Relaxed crystal structures

Ac4AsP3 (Pm-3m), relaxed in r2SCANh:
{"group": "Pm-3m", "cell": {"a": 6.346}, "sites": [["As", "1a", 0, 0, 0], ["P", "3c", 0, 0.5, 0.5], ["Ac", "3d", 0.5, 0, 0], ["Ac", "1b", 0.5, 0.5, 0.5]]}

CsTh2P3 (P-3m1), relaxed in r2SCAN+rVV10:
{"group": "P-3m1", "cell": {"a": 4.265, "c": 11.678}, "sites": [["Cs", "1a", 0, 0, 0], ["P", "2d", "1/3", "2/3", 0.229], ["Th", "2d", "1/3", "2/3", 0.6539], ["P", "1b", 0, 0, 0.5]]}

CsHf2P3 (P-3m1), relaxed in r2SCAN+rVV10:
{"group": "P-3m1", "cell": {"a": 3.774, "c": 11.278}, "sites": [["Cs", "1a", 0, 0, 0], ["P", "2d", "1/3", "2/3", 0.2383], ["Hf", "2d", "1/3", "2/3", 0.6409], ["P", "1b", 0, 0, 0.5]]}

RbTh2P3 (P-3m1), relaxed in r2SCAN+rVV10:
{"group": "P-3m1", "cell": {"a": 4.262, "c": 11.251}, "sites": [["Rb", "1a", 0, 0, 0], ["P", "2d", "1/3", "2/3", 0.2186], ["Th", "2d", "1/3", "2/3", 0.66], ["P", "1b", 0, 0, 0.5]]}

CsTaP2 (C2/c), relaxed in r2SCAN:
{"group": "C2/c", "cell": {"a": 7.885, "b": 12.766, "c": 6.257, "beta": 112.43}, "sites": [["Cs", "4e", 0, 0.3499, 0.25], ["Ta", "4e", 0, 0.9962, 0.25], ["P", "8f", 0.1834, 0.0943, 0.0954]]}

CsPaP2 (R-3m), relaxed in r2SCAN+rVV10:
{"group": "R-3m", "cell": {"a": 4.169, "c": 24.382}, "sites": [["Cs", "3a", 0, 0, 0], ["Pa", "3b", 0, 0, 0.5], ["P", "6c", 0, 0, 0.2226]]}

CsTh2As2P (P-3m1), relaxed in r2SCAN:
{"group": "P-3m1", "cell": {"a": 4.342, "c": 11.902}, "sites": [["Cs", "1a", 0, 0, 0], ["As", "2d", "1/3", "2/3", 0.2292], ["Th", "2d", "1/3", "2/3", 0.649], ["P", "1b", 0, 0, 0.5]]}

CsTh2As2P (P63mc), relaxed in r2SCAN+rVV10:
{"group": "P6_3mc", "cell": {"a": 4.324, "c": 23.693}, "sites": [["Cs", "2a", 0, 0, 0], ["P", "2b", "1/3", "2/3", 0.1132], ["Th", "2b", "1/3", "2/3", 0.6691], ["As", "2a", 0, 0, 0.2477], ["Th", "2b", "1/3", "2/3", 0.3255], ["As", "2b", "1/3", "2/3", 0.887]]}
